Relaxed point defects in Pb4SeCl6 (Cm)

Each is one defect in a periodic cell, named by the atoms that it adds and removes. Nearby atoms may have rearranged, and its site needn't be the most stable one. Unless it was free, the lattice is the bulk crystal's, which may come from another functional.

Pb in place of one Cl atom (Cl29Pb21Se5, charge +2, atomic moments summing to 0.5 μB), relaxed in r2SCAN+rVV10:
55
Lattice="-8.5832 -6.4408 0.017 3.8205 -6.4408 7.9579 -4.7626 8.5877 7.9749" pbc="T T T"
Pb -0.114 -0.012 0.171
Cl -2.485 -2.293 0.672
Cl -8.083 -4.376 2.855
Cl 0.273 -1.916 2.902
Cl -4.386 0.127 3.211
Cl -4.344 -4.419 3.276
Pb -2.615 -2.172 3.429
Pb -2.311 2.064 3.847
Pb -6.341 -6.411 4.166
Pb -6.716 -2.13 4.363
Cl -1.041 -4.194 5.302
Cl -9.49 -2.081 5.416
Cl -7.15 -4.451 6.145
Cl -6.884 0.163 6.063
Cl -6.999 -8.431 6.189
Pb -1.938 -0.428 6.16
Se -4.142 -2.106 6.315
Se -3.811 -6.419 6.514
Se -3.871 6.412 6.532
Se -3.459 1.932 6.658
Pb -1.083 -6.407 7.657
Pb -9.461 0.002 7.723
Pb -9.571 4.25 7.757
Pb -4.782 -8.583 8.14
Pb -4.95 -4.298 8.065
Pb -4.911 4.261 8.066
Pb -5.048 -0.016 8.239
Pb -9.382 -4.166 8.439
Pb -0.328 -2.148 8.488
Cl -7.407 -2.034 8.806
Cl 1.37 -4.344 8.882
Cl -7.311 2.027 8.87
Cl -7.283 -6.319 8.996
Cl -2.239 -4.183 9.013
Cl -2.078 -8.585 9.201
Cl -10.739 2.067 9.167
Cl -10.838 -1.937 9.3
Cl -2.204 -0.11 9.401
Cl -4.345 -6.447 10.723
Cl -4.446 -2.14 10.779
Cl -4.317 2.152 10.782
Cl -9.165 -4.226 11.386
Cl -0.419 -2.274 11.414
Cl -9.121 0.039 11.444
Pb -7.11 2.123 11.792
Pb -2.901 -4.306 11.929
Pb -7.273 -2.1 11.934
Pb -7.15 -6.41 12.003
Pb -3.104 4.415 12.233
Pb -2.838 0.02 12.323
Cl -5.744 -4.282 13.361
Cl -5.658 -0.009 13.443
Cl -3.026 -2.327 14.007
Cl -3.113 2.259 14.084
Se -8.499 -2.145 14.581

Pb in place of one Cl atom (Cl29Pb21Se5, charge -2, atomic moments summing to 0.5 μB), loosely relaxed in r2SCAN+rVV10:
55
Lattice="-8.5832 -6.4408 0.017 3.8205 -6.4408 7.9579 -4.7626 8.5877 7.9749" pbc="T T T"
Pb -0.133 -0.047 0.244
Cl -2.629 -1.986 0.835
Cl -8.127 -4.089 2.738
Cl 0.344 -2.374 2.747
Cl -4.542 -4.34 3.277
Cl -4.414 -0.007 3.408
Pb -2.358 -2.123 3.933
Pb -2.239 2.324 3.89
Pb -2.55 -6.409 3.964
Pb -6.549 -2.012 3.981
Pb -6.403 -6.441 4.583
Pb -0.94 0.086 5.42
Cl -1.03 -4.4 5.451
Cl -9.541 -2.094 5.569
Cl -6.912 -8.845 6.116
Cl -6.775 -4.029 6.112
Cl -6.961 -0.069 6.1
Se -4.06 2.162 6.384
Se -4.09 -6.428 6.488
Se -3.81 6.402 6.647
Se -3.787 -2.139 6.657
Pb -1.079 -1.967 7.727
Pb -0.565 -6.344 7.811
Pb -9.068 -4.415 7.828
Pb -9.573 -0.094 7.824
Pb -5.005 0.016 8.139
Pb -9.603 4.181 8.05
Pb -4.986 4.246 8.103
Pb -4.941 -8.632 8.166
Pb -4.819 -4.258 8.264
Cl 1.276 -4.507 8.841
Cl -7.455 2.073 8.848
Cl -7.344 -6.41 8.874
Cl -7.318 -1.999 8.964
Cl -2.179 -8.439 9.054
Cl -2.252 4.146 9.09
Cl -2.196 -4.451 9.217
Cl -2.267 0.213 9.181
Cl -10.818 1.983 9.351
Cl -4.463 -6.555 10.791
Cl -4.382 -2.087 10.768
Cl -4.517 2.184 10.755
Cl -9.076 -4.287 11.439
Cl -0.822 -1.922 11.39
Cl -9.143 -0.173 11.444
Pb -7.258 -6.482 12.019
Pb -7.174 -2.185 12.008
Pb -2.844 4.253 11.965
Pb -2.946 -0.065 12.066
Pb -2.424 -4.273 12.425
Cl -5.803 0.116 13.372
Cl -5.762 -4.388 13.491
Cl -2.984 2.173 14.018
Cl -3.285 -2.067 14.096
Se -8.451 -2.192 14.696

Pb in place of one Se atom (Cl30Pb21Se4, charge -2), loosely relaxed in r2SCAN+rVV10:
55
Lattice="-8.5832 -6.4408 0.017 3.8205 -6.4408 7.9579 -4.7626 8.5877 7.9749" pbc="T T T"
Pb -0.121 0 0.19
Cl -2.619 -2.234 0.841
Cl 0.292 -2.257 2.735
Cl -8.19 -4.285 2.896
Cl -4.371 -4.276 3.274
Cl -4.369 0.02 3.458
Pb -2.458 2.101 3.862
Pb -2.486 -2.139 3.958
Pb -6.757 -2.232 4.16
Pb -6.241 -6.473 4.583
Cl -0.946 -4.274 5.309
Cl -9.575 -2.081 5.414
Cl -1.011 -0.028 5.5
Cl -6.994 -8.738 6.134
Cl -6.827 -0.005 6.063
Cl -7.043 -4.199 6.191
Se -4.031 6.458 6.445
Pb -3.89 -6.401 6.578
Se -3.769 -2.151 6.633
Se -3.798 2.165 6.583
Pb -1.032 -6.447 7.733
Pb -1.134 2.12 7.732
Pb -9.165 0.033 7.837
Pb -0.888 -2.148 7.863
Pb -9.5 4.255 8.049
Pb -4.948 -8.675 8.192
Pb -4.986 -4.198 8.221
Pb -4.844 -0.019 8.173
Pb -4.96 4.348 8.151
Cl -7.416 2.075 8.721
Cl -7.421 -6.558 8.859
Cl 1.099 -4.305 8.91
Cl -7.414 -1.866 8.886
Cl -10.784 -2.049 9.08
Cl -10.78 2.015 9.238
Cl -2.183 -8.547 9.264
Cl -2.229 -4.286 9.258
Cl -2.146 -0.02 9.268
Cl -4.238 2.169 10.712
Cl -4.407 -6.475 10.796
Cl -4.328 -2.07 10.883
Cl -9.059 -4.201 11.32
Cl -0.561 -2.193 11.398
Cl -9.163 -0.09 11.377
Pb -7.235 -6.425 11.841
Pb -7.202 -2.107 12.027
Pb -7.167 2.082 11.958
Pb -2.95 4.331 11.966
Pb -2.918 -4.248 12.08
Pb -2.643 0.057 12.469
Cl -5.717 -4.356 13.337
Cl -5.593 0.016 13.466
Cl -3.157 -2.23 14.092
Cl -3.089 2.322 14.075
Se -8.424 -2.184 14.65

Pb in place of one Se atom (Cl30Pb21Se4, charge -1, atomic moments summing to 0.5 μB), relaxed in r2SCAN+rVV10:
55
Lattice="-8.5832 -6.4408 0.017 3.8205 -6.4408 7.9579 -4.7626 8.5877 7.9749" pbc="T T T"
Pb -0.148 0.002 0.208
Cl -2.626 -2.21 0.835
Cl 0.287 -2.25 2.727
Cl -8.202 -4.17 2.833
Cl -4.349 -4.275 3.241
Cl -4.36 0.05 3.423
Pb -2.482 -2.126 3.887
Pb -2.465 2.126 3.939
Pb -6.709 -2.193 4.188
Pb -6.205 -6.424 4.488
Cl -0.949 -4.245 5.301
Cl -9.556 -2.08 5.462
Cl -1.028 -0.036 5.476
Cl -6.915 -8.638 6.104
Cl -6.82 0.013 6.073
Cl -7.022 -4.234 6.167
Pb -3.803 -6.363 6.512
Se -4.066 6.456 6.465
Se -3.834 -2.257 6.606
Se -3.783 2.136 6.618
Pb -0.996 -2.158 7.723
Pb -0.914 -6.424 7.802
Pb -1.119 2.105 7.791
Pb -9.129 0.021 7.87
Pb -9.567 4.27 8.03
Pb -4.836 -0.079 8.169
Pb -4.967 4.316 8.153
Pb -5.052 -8.65 8.293
Pb -5.103 -4.274 8.333
Cl -7.392 2.069 8.753
Cl -7.394 -6.544 8.892
Cl 1.175 -4.185 8.883
Cl -7.391 -1.94 8.885
Cl -10.784 -2.045 9.092
Cl -2.207 -8.491 9.227
Cl -2.232 -4.285 9.211
Cl -10.795 2.015 9.206
Cl -2.15 -0.082 9.259
Cl -4.228 2.19 10.703
Cl -4.415 -6.462 10.814
Cl -4.38 -2.154 10.851
Cl -9.098 -4.243 11.335
Cl -9.093 -0.069 11.348
Cl -0.586 -2.213 11.446
Pb -7.238 -6.443 11.907
Pb -7.064 2.024 11.853
Pb -2.937 4.348 11.976
Pb -2.886 -4.228 12.072
Pb -7.214 -2.168 12.06
Pb -2.587 0.03 12.509
Cl -5.752 -4.377 13.395
Cl -5.638 -0.009 13.438
Cl -3.181 -2.253 14.101
Cl -3.107 2.32 14.067
Se -8.493 -2.116 14.686
